Relaxed point defects in BiCsO2 (C2/c)

Each is one defect in a periodic cell, named by the atoms that it adds and removes. Nearby atoms may have rearranged, and its site needn't be the most stable one. Unless it was free, the lattice is the bulk crystal's, which may come from another functional.

One O vacancy (Bi12Cs12O23, charge +2), loosely relaxed in r2SCAN:
47
Lattice="-3.1946 9.4038 5.051 -3.1946 -9.4038 5.051 9.27 4.7019 4.9664" pbc="T T T"
Bi -0.698 0.842 1.228
O -0.564 0.36 3.544
Cs 1.931 -1.325 3.714
Bi -2.122 -0.958 3.667
Cs 5.85 3.358 3.712
Bi 1.724 3.956 3.741
Cs -2.32 3.314 3.763
O 4.416 0.493 3.945
O 0.094 -4.141 3.963
O 0.103 5.256 4.004
O -2.265 8.984 5.939
O 1.742 4.217 6.056
Cs -3.934 5.949 6.232
Cs 4.306 6.002 6.233
Bi 0.091 -3.826 6.257
Bi 4.407 0.807 6.254
Cs 0.245 1.405 6.281
Bi 0.114 5.508 6.307
O -1.555 -5.092 6.517
O 2.736 -0.427 6.466
O -1.478 4.151 6.506
O 2.764 8.785 6.482
O 6.923 4.181 6.569
O -3.982 0.458 8.274
O 0.105 -4.082 8.575
O 4.342 0.547 8.556
O 0.11 5.15 8.599
O 4.395 9.812 8.553
Cs 6.804 -1.199 8.845
Bi 2.736 -0.794 8.76
Cs 2.633 3.314 8.752
Bi -1.533 3.876 8.801
Bi 2.769 8.518 8.793
Cs -1.421 -1.31 8.875
O 5.216 -4.199 9.03
O 1.115 0.506 9.009
O 5.799 5.048 9.6
O 2.77 -0.523 11.06
O -1.574 4.178 11.12
O 2.764 8.798 11.099
Bi 1.136 0.758 11.327
Cs -2.955 1.345 11.347
Cs 5.166 1.361 11.307
Bi 4.744 5.832 11.278
Cs 0.824 6.054 11.34
O 3.337 4.36 11.454
Bi 3.604 3.88 13.738

One O vacancy (Bi12Cs12O23, charge +1, atomic moments summing to 0.6 μB), relaxed in r2SCAN:
47
Lattice="-3.1946 9.4038 5.051 -3.1946 -9.4038 5.051 9.27 4.7019 4.9664" pbc="T T T"
O -0.819 0.465 3.574
Cs 5.879 3.369 3.678
Bi 1.739 3.931 3.742
Cs 1.81 -1.331 3.762
O 0.137 -4.171 3.975
O 4.343 0.544 3.951
O 0.119 5.229 3.993
O 1.748 4.21 6.057
O -2.355 8.957 6.105
Bi 4.329 0.866 6.247
Bi 8.488 5.534 6.198
Bi 0.111 -3.825 6.262
Cs 0.251 1.419 6.284
Bi 0.13 5.516 6.301
Cs -3.953 5.966 6.268
Cs 4.292 6.04 6.252
Bi -3.959 0.779 6.363
O 6.908 4.095 6.444
O -1.487 -5.161 6.501
O 2.724 -0.461 6.464
O -1.441 4.152 6.53
O 2.717 8.85 6.48
O 4.308 0.554 8.546
O 4.342 9.892 8.53
O 0.112 -4.102 8.57
Bi 6.885 3.819 8.559
O 0.154 5.21 8.594
Cs 6.88 -1.31 8.726
Bi 2.734 -0.819 8.746
O -4.01 0.534 8.65
Cs 2.685 3.381 8.8
Bi -1.456 3.896 8.837
Cs 6.858 8.045 8.764
Bi 2.724 8.588 8.8
Cs -1.423 -1.318 8.891
Bi -5.571 -0.838 8.893
O 5.248 -4.25 9.026
O 1.093 0.46 8.987
O 5.322 5.111 9.004
O 2.729 -0.529 11.058
O -1.471 4.267 11.125
O 2.737 8.944 11.085
Bi 1.116 0.785 11.296
Cs 5.183 1.258 11.294
Cs 1.129 6.047 11.315
Cs -3.013 1.382 11.37
O 3.681 4.208 11.54

One Bi vacancy (Bi11Cs12O24, charge -3), loosely relaxed in r2SCAN:
47
Lattice="-3.1946 9.4038 5.051 -3.1946 -9.4038 5.051 9.27 4.7019 4.9664" pbc="T T T"
O -0.933 0.333 3.437
Cs -2.217 3.188 3.642
Cs 1.669 -1.13 3.688
Cs 6.077 3.497 3.831
O 4.438 0.792 3.892
Bi 1.8 3.965 3.908
O 0.078 -4.287 3.967
O 0.18 5.314 3.95
O -1.32 7.75 5.724
O 1.855 4.373 6.03
O 5.888 -0.335 6.072
O -2.438 -0.503 6.209
Cs 0.057 1.304 6.229
Bi 0.072 5.858 6.188
Bi 0.127 -3.9 6.254
Bi 4.39 1.136 6.34
Cs 4.445 6.021 6.263
Cs -3.987 6.114 6.335
O -1.439 -5.236 6.519
O 2.594 -0.372 6.51
O -1.412 4.373 6.475
O 2.747 8.938 6.505
O 5.784 3.036 6.798
O 0.199 -4.123 8.561
Bi 2.67 -0.738 8.643
O -4.022 0.55 8.591
O 4.287 0.606 8.578
O 4.397 9.887 8.591
Cs 2.743 3.477 8.669
Bi 6.785 3.723 8.73
Bi -1.361 4.015 8.746
O 0.019 5.552 8.662
Bi 2.681 8.709 8.844
Cs 6.716 -1.501 8.883
Cs -1.497 -1.272 8.866
Bi -5.506 -0.951 8.856
O 1.092 0.595 9.03
O 5.303 5.23 8.967
O 5.416 -4.342 9.121
O 2.734 -0.501 11.092
O -1.432 4.209 11.105
Bi 1.175 0.838 11.349
Cs -3.102 1.352 11.306
Cs 5.269 1.379 11.273
Bi 5.257 5.54 11.261
O 3.669 4.215 11.356
Cs 1.176 6.036 11.383

One Bi vacancy (Bi11Cs12O24, charge -2, atomic moments summing to 0.9 μB), loosely relaxed in r2SCAN:
47
Lattice="-3.1946 9.4038 5.051 -3.1946 -9.4038 5.051 9.27 4.7019 4.9664" pbc="T T T"
O -0.875 0.56 3.529
Cs 1.672 -1.153 3.698
Cs -2.276 3.339 3.677
O 4.395 0.733 3.941
Cs 6.053 3.481 3.853
Bi 1.791 3.935 3.861
O 0.13 -4.176 3.985
O 0.177 5.299 3.952
O -1.278 7.753 5.717
O -2.487 -0.57 6.019
O 1.814 4.259 6
Bi 0.094 5.851 6.161
Bi 0.163 -3.873 6.277
Cs 0.103 1.434 6.268
Cs 4.284 6.095 6.264
Bi 4.41 0.997 6.37
Cs -4.007 6.09 6.353
O -1.436 -5.178 6.47
O 2.641 -0.362 6.507
O -1.421 4.422 6.494
O 2.727 8.95 6.486
O 5.684 2.803 7.012
O -3.929 0.454 8.515
O 0.197 -4.145 8.582
O 4.292 0.486 8.569
Cs 2.772 3.453 8.649
O 4.355 9.936 8.558
Bi 2.617 -0.764 8.693
O 0.093 5.535 8.674
Cs -1.484 -1.279 8.806
Bi 6.836 3.974 8.754
Bi -1.349 4.06 8.768
Bi 2.681 8.693 8.815
Cs 6.75 -1.54 8.891
Bi -5.437 -1.051 8.861
O 5.279 5.36 8.915
O 1.067 0.608 9.003
O 2.704 -0.458 11.048
O -1.414 4.218 11.129
O 2.711 8.956 11.113
Cs 5.301 1.348 11.215
Bi 1.132 0.878 11.328
Cs -3.11 1.311 11.294
O 3.623 4.284 11.319
Bi 5.217 5.558 11.265
Cs 1.152 6.024 11.38
O 2.321 4.933 14.298

One interstitial O atom (Bi12Cs12O25, charge -2), loosely relaxed in r2SCAN:
49
Lattice="-3.1946 9.4038 5.051 -3.1946 -9.4038 5.051 9.27 4.7019 4.9664" pbc="T T T"
Bi -0.78 0.871 1.28
Cs 5.961 3.456 3.54
O -0.793 0.533 3.591
Cs 1.868 -1.318 3.733
Bi 1.773 3.918 3.737
Cs -2.269 -5.975 3.784
Bi -2.369 -0.827 3.791
O 4.416 0.64 3.949
O 0.078 5.123 3.953
O 0.044 -3.899 4.113
O -2.375 -0.526 6.105
O 1.701 4.127 6.07
O -2.35 8.957 6.102
O 1.759 -4.59 6.174
Bi -0.05 -3.564 6.255
Bi -3.967 0.81 6.317
Bi 4.342 0.857 6.292
Bi 0.039 5.386 6.303
Cs 4.267 6.029 6.297
O 2.828 -0.541 6.359
Cs 0.177 1.291 6.412
Cs -3.915 6.063 6.363
O -1.424 -5.148 6.506
O -1.454 3.992 6.528
O 6.909 4.217 6.459
O 2.76 8.984 6.496
O 4.356 0.44 8.548
O -3.97 0.548 8.626
O 0.16 5.223 8.593
O 4.378 10.119 8.589
O 0.041 -4.027 8.663
Cs 6.814 8.06 8.727
Bi 2.911 -1.092 8.805
Cs 2.63 3.344 8.797
Bi 2.849 8.748 8.78
Cs -1.499 -1.334 8.937
Bi -5.563 -0.786 8.877
O 5.317 -4.138 8.99
O 1.18 0.085 8.958
O 5.276 5.176 8.997
Bi -1.4 3.933 9.185
O -0.01 2.517 10.331
O 3.004 -0.943 10.937
Bi 1.19 0.844 11.068
O 2.818 9.009 11.113
Cs 1.254 6.087 11.222
Cs 5.154 1.261 11.284
Cs -2.915 1.394 11.354
O 3.721 4.168 11.531

One interstitial O atom (Bi12Cs12O25, charge -1, atomic moments summing to 0.9 μB), loosely relaxed in r2SCAN:
49
Lattice="-3.1946 9.4038 5.051 -3.1946 -9.4038 5.051 9.27 4.7019 4.9664" pbc="T T T"
Bi -0.784 0.855 1.278
O -0.796 0.538 3.582
Cs 5.97 3.441 3.561
Bi 1.777 3.893 3.749
Cs -2.275 -5.984 3.789
Cs 1.852 -1.275 3.775
Bi -2.368 -0.829 3.791
O 4.389 0.59 3.968
O 0.066 5.073 3.982
O 0.095 -3.994 4.096
O -2.382 -0.521 6.098
O 1.746 4.169 6.076
O -2.351 8.96 6.112
O 1.795 -4.603 6.181
Bi -0.026 -3.605 6.299
Bi -3.977 0.809 6.307
Bi 4.361 0.868 6.294
Bi 0.09 5.426 6.313
Cs 4.282 6.008 6.269
Cs -3.898 6.068 6.33
Cs 0.154 1.311 6.424
O -1.417 -5.176 6.519
O 2.864 -0.572 6.46
O 6.916 4.188 6.452
O 2.726 8.866 6.493
O -1.407 4.024 6.646
O 4.352 10.092 8.47
O 0.038 -4.031 8.621
O 4.363 0.498 8.569
O -3.977 0.564 8.616
O 0.208 5.303 8.606
Bi 2.914 -1.02 8.773
Cs 2.647 3.332 8.813
Cs 6.828 8.064 8.769
Bi 2.828 8.71 8.784
Cs -1.531 -1.337 8.904
Bi -5.553 -0.788 8.872
O 1.145 0.067 8.919
O 5.318 -4.155 8.99
O 5.278 5.174 8.982
Bi -1.37 4.011 9.132
O -0.106 2.407 10.174
O 2.831 -0.686 10.988
Bi 1.125 0.75 11.063
O 2.852 9.056 11.108
Cs 1.287 6.101 11.25
Cs 5.205 1.309 11.303
Cs -2.934 1.397 11.341
O 3.719 4.158 11.531

O in place of one Cs atom (Bi12Cs11O25, charge +1), loosely relaxed in r2SCAN:
48
Lattice="-3.1946 9.4038 5.051 -3.1946 -9.4038 5.051 9.27 4.7019 4.9664" pbc="T T T"
O -0.66 0.448 3.356
Cs 5.828 3.206 3.707
Bi 1.529 4.189 3.671
Cs 1.709 -1.309 3.828
Bi -2.267 -0.837 3.869
O 4.252 0.443 3.914
O 0.137 -4.242 4.01
O -0.102 5.879 4.134
O -2.236 8.551 5.847
O 1.594 4.561 5.902
O -2.123 -0.118 6.024
Bi 8.528 5.191 6.078
Bi 0.17 -3.843 6.234
Bi 4.281 0.726 6.217
Bi -3.897 0.934 6.208
Cs 0.309 1.536 6.224
Cs 4.321 5.928 6.271
O 2.63 -0.545 6.399
O 2.593 8.952 6.439
O -1.524 -5.046 6.516
O 6.933 3.94 6.473
O -1.455 4.238 6.603
Bi 0.028 5.698 6.651
O -4.33 -2.955 8.322
O 4.236 0.42 8.482
Cs 7.017 8.262 8.502
O 4.298 9.741 8.521
O 0.105 -4.204 8.574
O -3.853 0.605 8.564
Cs -1.336 -1.216 8.69
Bi -5.259 -0.881 8.705
Bi 2.617 -0.875 8.7
O 0.173 5.037 8.732
Bi 2.632 8.491 8.7
Cs 6.693 -1.111 8.902
Cs 2.909 3.177 8.901
Bi -1.511 3.759 8.87
O 1.114 0.553 8.958
O 5.357 5.166 8.978
O 2.522 -0.781 10.992
O 2.639 8.749 11.016
O -1.514 4.127 11.128
Cs 5.218 10.547 11.211
Bi 1.121 0.727 11.289
Cs 1.16 5.945 11.347
Cs -3.086 1.344 11.406
O 3.918 4.092 11.541
O 2.11 4.603 13.892

O in place of one Cs atom (Bi12Cs11O25, charge -1), loosely relaxed in r2SCAN:
48
Lattice="-3.1946 9.4038 5.051 -3.1946 -9.4038 5.051 9.27 4.7019 4.9664" pbc="T T T"
O -0.754 0.466 3.373
Cs 1.796 -1.38 3.548
Cs 5.995 3.192 3.607
Bi -2.334 -0.887 3.69
Bi 2.04 3.712 3.729
O -2.174 6.649 3.765
O 0.374 -4.083 3.946
O 0.344 4.899 3.879
O -2.335 8.947 5.873
O -2.277 -0.553 5.979
O 1.91 4.099 6.019
Bi 4.282 0.791 6.07
Bi 0.257 5.403 6.107
Bi 8.426 5.481 6.077
Bi 0.301 -3.928 6.25
Cs -3.814 -3.61 6.179
Bi -3.865 0.773 6.245
Cs 0.202 1.299 6.165
Cs 4.385 5.996 6.217
O 2.687 -0.545 6.302
O 2.702 8.769 6.311
O -1.334 4.079 6.435
O 6.884 4.101 6.36
O -1.198 -5.35 6.509
O 4.192 0.651 8.368
O 4.262 9.702 8.408
O -3.761 0.313 8.51
O 0.296 5.188 8.452
O 0.36 -4.255 8.575
Bi 2.756 -0.836 8.62
Cs 6.923 8.234 8.649
Bi 2.607 8.457 8.612
Cs -1.372 -1.525 8.687
Bi -1.322 3.899 8.74
Bi -5.503 -0.77 8.752
Cs 2.751 3.324 8.771
O 1.069 9.863 8.788
O 1.08 0.387 8.883
O 5.32 5.124 8.947
O 2.741 -0.604 10.926
O 2.637 8.825 10.878
Cs -2.98 1.38 11.122
O -1.254 4.203 11.053
Bi 1.12 0.695 11.2
Cs 5.237 10.517 11.21
Cs 1.223 6.078 11.255
O 3.754 4.169 11.534
O 1.981 4.954 13.909

O in place of one Cs atom (Bi12Cs11O25, charge -3), loosely relaxed in r2SCAN:
48
Lattice="-3.1946 9.4038 5.051 -3.1946 -9.4038 5.051 9.27 4.7019 4.9664" pbc="T T T"
Bi -0.587 0.561 1.177
O -0.58 0.433 3.545
Cs -2.108 3.574 3.47
Cs 1.76 -1.486 3.746
Cs 6.08 3.25 3.696
Bi -2.321 -0.683 3.894
Bi 1.943 3.821 3.866
O 0.157 -4.371 3.962
O 0.39 5.185 4.065
O -2.228 -0.178 6.102
O -2.325 8.532 6.056
Bi 4.297 0.756 6.186
Cs 0.31 1.398 6.235
O 1.935 4.197 6.18
Cs 4.475 6.003 6.242
Bi 0.154 -4.041 6.266
O 2.683 -0.567 6.393
Bi -3.705 1.309 6.38
Bi 0.309 5.508 6.353
O 7.002 4.049 6.464
O -1.315 4.166 6.5
O -1.295 -5.495 6.611
O 2.585 8.499 6.575
O 4.23 0.542 8.477
O -3.782 0.866 8.467
O 0.313 -4.242 8.57
O 0.201 5.15 8.634
O 4.311 9.598 8.555
Cs -1.537 -1.347 8.725
Bi 2.66 8.317 8.739
Bi 2.631 -0.775 8.76
Bi -1.372 3.77 8.787
Cs 6.681 -1.264 8.898
O 1.058 0.554 8.886
O 5.57 5.553 8.894
O 1.114 9.731 8.963
Cs 2.925 3.259 9.094
O 2.625 -0.504 11.008
O -1.403 4.1 11.085
O 2.699 8.842 11.142
Cs 5.318 10.616 11.194
Cs -3.052 1.132 11.258
O 3.787 4.905 11.316
Bi 1.019 0.795 11.43
Cs 1.05 6.002 11.368
O 2.183 2.653 12.116
Bi 3.684 3.823 13.211
O 2.161 5.095 13.958

O in place of one Cs atom (Bi12Cs11O25, charge -2, atomic moments summing to 0.9 μB), loosely relaxed in r2SCAN:
48
Lattice="-3.1946 9.4038 5.051 -3.1946 -9.4038 5.051 9.27 4.7019 4.9664" pbc="T T T"
Bi -0.639 0.615 1.176
O -0.581 0.395 3.533
Cs -2.053 3.597 3.49
Cs 1.756 -1.468 3.692
Cs 6.08 3.243 3.688
Bi -2.326 -0.708 3.892
O 4.287 0.368 3.892
Bi 1.962 3.811 3.868
O 0.168 -4.353 3.957
O 0.427 5.196 4.081
O -2.375 8.583 5.909
O -2.249 -0.222 6.109
Bi 4.272 0.776 6.168
O 1.949 4.159 6.19
Bi 0.176 -4.046 6.273
Bi -3.741 1.253 6.324
Cs 0.278 1.391 6.26
Cs 4.471 5.981 6.275
O 2.639 -0.52 6.379
Bi 0.344 5.493 6.362
O 6.961 4.094 6.473
O -1.301 4.189 6.488
O 2.636 8.678 6.537
O -1.281 -5.49 6.61
O 4.239 0.509 8.454
O -3.887 0.696 8.48
O 0.338 -4.256 8.578
O 0.209 5.129 8.64
O 4.33 9.558 8.576
Cs -1.51 -1.39 8.708
Bi 2.632 -0.79 8.739
Bi -1.379 3.771 8.775
Bi 2.635 8.355 8.755
O 5.294 -4.207 8.9
Cs 6.689 -1.205 8.884
O 1.103 0.599 8.998
O 5.557 5.546 8.971
Cs 2.922 3.265 9.082
O 2.659 -0.628 11.006
O -1.396 4.071 11.071
O 2.659 8.829 11.067
Cs 5.33 10.623 11.177
Cs -3.039 1.178 11.26
O 3.723 4.91 11.32
Cs 1.007 6.047 11.348
Bi 1.127 0.729 11.442
O 2.298 2.482 12.226
Bi 3.682 3.951 13.313

O in place of one Bi atom (Bi11Cs12O25, charge +1), loosely relaxed in r2SCAN:
48
Lattice="-3.1946 9.4038 5.051 -3.1946 -9.4038 5.051 9.27 4.7019 4.9664" pbc="T T T"
O 0.359 -0.703 1.066
Cs -2.185 3.211 3.626
Cs 5.933 3.477 3.706
Cs 1.698 -1.209 3.773
Bi 1.816 3.939 3.816
O 4.285 0.539 3.942
O 0.151 -4.213 4.009
Bi -2.204 -0.795 4.026
O -0.764 0.611 3.956
O 0.169 5.213 4.014
O 1.824 4.349 6.085
O -2.461 -0.607 6.206
Bi 4.319 0.835 6.244
O 8.448 4.701 6.213
Bi 0.155 -3.88 6.282
Bi 0.116 5.541 6.294
Cs -3.975 5.687 6.288
Cs 4.406 6.083 6.278
Cs 0.237 1.466 6.43
O 7.372 3.864 6.426
O 2.685 -0.45 6.471
O -1.404 4.117 6.512
O 2.688 8.939 6.47
O -1.437 -5.197 6.576
O 4.298 0.537 8.536
O 4.301 9.91 8.524
O 0.203 -4.116 8.59
O 5.185 -4.026 8.625
O -4.101 0.494 8.577
O 0.133 5.21 8.563
Cs 2.75 3.383 8.739
Bi 2.682 8.608 8.744
Bi 2.703 -0.798 8.766
Bi -1.446 3.867 8.821
Cs 6.7 -1.416 8.887
Cs -1.46 -1.34 8.864
O 1.103 0.523 9.038
O 5.347 5.111 8.998
O 2.708 -0.512 11.06
O -1.464 4.157 11.117
O 2.681 8.872 11.052
Cs 1.018 6.169 11.15
Bi 1.126 0.835 11.309
Cs 5.251 1.315 11.312
Cs -3.121 1.375 11.333
Bi 5.269 5.533 11.267
O 3.66 4.169 11.404
Bi 3.454 3.988 13.583

O in place of one Bi atom (Bi11Cs12O25, charge -1), loosely relaxed in r2SCAN:
48
Lattice="-3.1946 9.4038 5.051 -3.1946 -9.4038 5.051 9.27 4.7019 4.9664" pbc="T T T"
O 0.307 -0.343 1.035
Cs -2.076 3.172 3.571
Cs 1.595 -1.19 3.677
Cs 6.035 3.559 3.808
Bi 1.879 3.974 3.829
Bi -2.147 -0.67 3.858
O 4.236 0.516 3.928
O 0.208 -4.222 3.98
O 0.239 5.253 4.033
O -0.648 0.661 4.094
O 1.896 4.369 6.095
O -2.455 -0.64 6.176
Bi 4.295 0.835 6.22
O 8.258 3.735 6.164
Bi 0.209 -3.87 6.267
Cs -3.989 -3.306 6.346
Bi -3.973 0.774 6.346
Bi 0.171 5.543 6.327
Cs -3.953 5.579 6.261
Cs 4.504 6.121 6.283
O 2.679 -0.469 6.471
Cs 0.297 1.52 6.473
O -1.363 4.127 6.493
O 7.181 4.658 6.522
O 2.658 8.988 6.451
O -1.398 -5.168 6.571
O 5.152 -3.947 8.482
O 4.283 0.563 8.533
O 4.264 9.93 8.524
O 0.261 -4.083 8.585
O 0.208 5.086 8.568
O -4.133 0.477 8.68
Bi 2.658 8.616 8.701
Cs -1.481 -1.306 8.835
Bi 2.705 -0.789 8.782
Cs 2.875 3.428 8.764
Bi -1.43 3.81 8.823
Cs 6.655 -1.472 8.905
O 1.094 0.523 9.042
O 5.407 5.275 9.001
O 2.667 8.885 11.037
O 2.7 -0.462 11.08
O -1.446 4.12 11.114
Cs 1.011 6.205 11.098
Bi 1.109 0.883 11.307
Cs -3.231 1.366 11.357
O 3.72 4.119 11.42
Bi 3.363 4.019 13.719

O in place of one Bi atom (Bi11Cs12O25, charge -3), loosely relaxed in r2SCAN:
48
Lattice="-3.1946 9.4038 5.051 -3.1946 -9.4038 5.051 9.27 4.7019 4.9664" pbc="T T T"
O -1.048 0.35 3.511
Cs -2.247 3.117 3.616
Cs 1.606 -1.158 3.719
Cs 6.021 3.548 3.767
Bi 1.822 3.877 3.803
O 4.41 0.873 3.931
O 0.15 -4.128 3.976
O 0.128 5.093 3.966
O -1.026 7.769 5.946
O 1.825 4.179 6.017
O -2.145 8.773 6.015
O 5.912 -0.193 6.081
Bi 0.11 -3.794 6.283
O -2.556 -0.519 6.319
Cs 0.015 1.237 6.257
Bi 4.361 1.216 6.346
Bi 0.127 5.529 6.261
Cs 4.431 5.997 6.27
Cs -3.876 6.199 6.271
O -1.454 -5.142 6.51
O 2.657 -0.355 6.517
O -1.424 4.121 6.529
O 2.712 8.981 6.531
O 5.83 3.121 6.771
O 0.135 -4.083 8.585
O 4.249 0.697 8.621
O -4.185 0.775 8.586
O 0.129 5.235 8.598
O 4.372 10.019 8.572
Bi 2.683 -0.711 8.664
Bi 6.711 3.69 8.731
O 5.139 -3.894 8.823
Cs 6.698 -1.273 8.832
Cs 2.687 3.448 8.756
Bi -1.467 3.921 8.833
Bi 2.683 8.82 8.864
Cs -1.678 -1.293 8.98
O 1.036 0.551 9.021
O 5.197 5.165 8.989
O 2.691 -0.483 11.108
O -1.458 4.307 11.137
Bi 5.219 5.6 11.245
Cs 1.071 6.243 11.23
Bi 1.135 0.867 11.314
Cs -3.171 1.325 11.325
Cs 5.163 1.452 11.404
O 3.56 4.344 11.42
Bi 3.462 4.147 13.773

O in place of one Bi atom (Bi11Cs12O25, charge -2, atomic moments summing to 0.9 μB), loosely relaxed in r2SCAN:
48
Lattice="-3.1946 9.4038 5.051 -3.1946 -9.4038 5.051 9.27 4.7019 4.9664" pbc="T T T"
Cs 1.619 -1.121 3.724
O -0.94 0.624 3.685
Cs -2.304 3.299 3.669
Cs 5.943 3.568 3.82
Bi 1.785 3.903 3.787
O 0.175 -4.054 4.005
O 4.433 0.831 3.994
O 0.132 5.169 3.967
O 1.783 4.148 6.013
O -1.028 7.777 5.953
O -2.176 8.751 5.955
O -2.616 -0.62 6.085
Bi 0.129 -3.772 6.308
Cs 0.092 1.423 6.319
Bi 0.144 5.569 6.274
Cs 4.241 6.143 6.27
Cs -3.883 6.154 6.297
Bi 4.426 1.048 6.388
O -1.457 -5.101 6.499
O 2.653 -0.31 6.515
O -1.448 4.21 6.543
O 2.698 8.988 6.5
O 5.704 2.813 6.967
O -4.108 0.633 8.509
O 0.13 -4.084 8.61
O 4.28 0.541 8.606
O 0.159 5.238 8.606
O 4.365 9.983 8.552
Bi 2.626 -0.751 8.697
Cs 2.767 3.421 8.698
O 5.173 -4.004 8.826
Bi 6.835 3.94 8.801
Bi -1.469 3.963 8.844
Bi 2.693 8.764 8.834
Cs 6.721 -1.385 8.878
Cs -1.69 -1.275 8.9
O 5.243 5.301 8.906
O 1.037 0.584 9.014
O 2.664 -0.466 11.047
O 2.748 9.033 11.128
O -1.462 4.302 11.158
Bi 5.189 5.6 11.227
Cs 1.057 6.193 11.248
Bi 1.107 0.895 11.301
Cs -3.18 1.3 11.329
Cs 5.189 1.387 11.334
O 3.542 4.371 11.347
Bi 3.485 4.042 13.738

Cs in place of one O atom (Bi12Cs13O23, charge +1), loosely relaxed in r2SCAN:
48
Lattice="-3.1946 9.4038 5.051 -3.1946 -9.4038 5.051 9.27 4.7019 4.9664" pbc="T T T"
Bi -0.79 0.786 1.328
Cs 2.086 -1.428 3.567
O -0.994 0.277 3.645
Cs 6.015 3.282 3.727
Bi 1.736 3.927 3.749
O 0.22 5.353 3.942
O 0.197 -4.26 4.008
O 4.323 0.516 3.96
Cs -0.341 -1.068 6.013
O 1.827 4.431 6.036
O 5.849 -0.401 6.097
Cs 4.291 6.139 6.132
Bi 4.224 0.895 6.221
Bi 0.117 5.612 6.236
O -2.475 8.79 6.167
Bi 0.433 -4.236 6.326
Bi -3.921 0.75 6.337
O 2.579 -0.429 6.401
O -1.435 4.224 6.376
O 6.764 4.25 6.378
Cs -4.016 6.01 6.364
O -1.379 -5.278 6.532
Cs 0.57 1.991 6.463
O 2.664 8.849 6.565
O 4.137 0.649 8.513
Bi 6.455 3.922 8.516
O 0.121 5.12 8.521
O 4.327 9.947 8.532
O 0.303 -4.389 8.591
Cs 6.876 -1.368 8.729
Bi 2.639 -0.785 8.737
O -4.03 0.489 8.727
Bi -1.481 3.771 8.666
Cs 6.775 8.047 8.734
O 0.908 0.391 8.944
Cs 2.699 3.541 8.934
O 5.069 5.416 8.899
Bi 2.755 8.601 8.864
O 5.272 -4.126 9.072
Cs -1.688 -1.266 9.164
O 2.653 -0.47 11.003
O -1.35 3.698 10.995
Bi 1.018 0.813 11.284
Cs 5.154 1.243 11.268
Cs -3.135 1.322 11.424
Cs 1.21 6.061 11.366
O 3.612 4.215 11.567
Bi 3.631 3.889 13.824

Cs in place of one O atom (Bi12Cs13O23, charge +2, atomic moments summing to 0.6 μB), loosely relaxed in r2SCAN:
48
Lattice="-3.1946 9.4038 5.051 -3.1946 -9.4038 5.051 9.27 4.7019 4.9664" pbc="T T T"
Bi -0.798 0.701 1.271
Cs 1.973 -1.451 3.624
O -0.757 0.172 3.611
Bi 2.007 4.46 3.604
Cs 5.819 3.344 3.722
O 4.259 0.512 3.993
O 0.049 5.11 3.979
Cs 0.958 1.86 5.308
Bi 0.145 -4.018 5.708
O 1.902 4.614 6.044
O -2.408 8.797 6.049
Cs 4.373 6.185 6.225
Bi 4.302 0.857 6.298
Cs -3.946 5.886 6.319
O -1.501 -5.112 6.399
Bi -4.023 0.861 6.388
Bi -0.05 5.257 6.36
O 2.666 -0.461 6.522
O -1.146 3.479 6.536
O 6.841 4.022 6.463
O 2.723 8.993 6.562
Cs -0.323 -0.755 6.937
O -0.148 -3.231 8.216
O 4.318 0.633 8.58
Bi 6.782 3.726 8.555
O 0.059 4.945 8.61
O 4.304 10.033 8.598
Cs 6.676 -1.431 8.728
O -4.164 0.566 8.669
Cs 2.735 3.454 8.744
Bi -1.283 3.351 8.8
O -3.048 4.509 8.759
Cs 6.805 8.027 8.752
Bi 2.739 8.657 8.837
Bi 2.761 -0.734 8.879
O 1.112 0.557 9.043
O 5.374 5.167 9.004
O 5.111 -4.269 9.065
Cs -2.16 -1.38 9.696
O 2.736 -0.369 11.136
O -1.539 4.016 11.093
O 2.719 8.966 11.118
Bi 1.1 0.934 11.333
Cs 5.211 1.337 11.317
Cs 0.978 6.02 11.323
Cs -3.265 1.518 11.517
O 3.558 4.336 11.497
Bi 3.548 3.866 13.753

Cs in place of one Bi atom (Bi11Cs13O24, charge -2), loosely relaxed in r2SCAN:
48
Lattice="-3.1946 9.4038 5.051 -3.1946 -9.4038 5.051 9.27 4.7019 4.9664" pbc="T T T"
Cs -0.791 1.496 1.257
Cs -2.3 -6.016 3.643
Cs 1.647 -1.28 3.685
O -0.8 0.441 3.808
Cs 6.021 3.427 3.79
Bi 1.784 3.852 3.775
Cs -2.48 3.367 3.924
O 0.178 -4.205 3.96
O 4.278 0.499 3.96
O 0.15 5.137 3.978
O 1.791 4.183 6.036
O -2.034 8.647 5.982
Bi 4.272 0.819 6.246
Bi 0.129 -3.883 6.267
Cs -3.992 -3.289 6.318
O -2.437 -0.559 6.296
Cs 0.051 1.261 6.346
Bi 0.173 5.511 6.286
Cs 4.374 5.965 6.286
O -1.426 -5.272 6.49
O 2.691 -0.552 6.503
O -1.425 4.187 6.534
O 2.71 8.925 6.505
O 6.516 3.932 6.564
O 0.143 -4.172 8.561
O 4.314 0.461 8.559
O -4.059 0.621 8.615
O 0.215 5.175 8.563
O 4.313 9.906 8.574
Cs 2.83 3.337 8.717
Bi 6.857 3.852 8.663
Bi 2.722 -0.877 8.761
Bi -1.409 3.879 8.823
Bi 2.699 8.593 8.785
Cs -1.54 -1.352 8.885
Bi -5.558 -0.847 8.933
O 1.119 0.438 9.042
O 5.334 5.295 8.974
O 2.73 -0.589 11.106
O -1.417 4.249 11.102
O 2.704 8.933 11.068
Bi 1.167 0.789 11.32
Cs -3.082 1.284 11.318
O 3.725 4.115 11.304
Bi 5.267 5.481 11.277
Cs 1.225 5.984 11.255
Cs 5.272 10.925 11.278
O 2.077 5.115 13.784
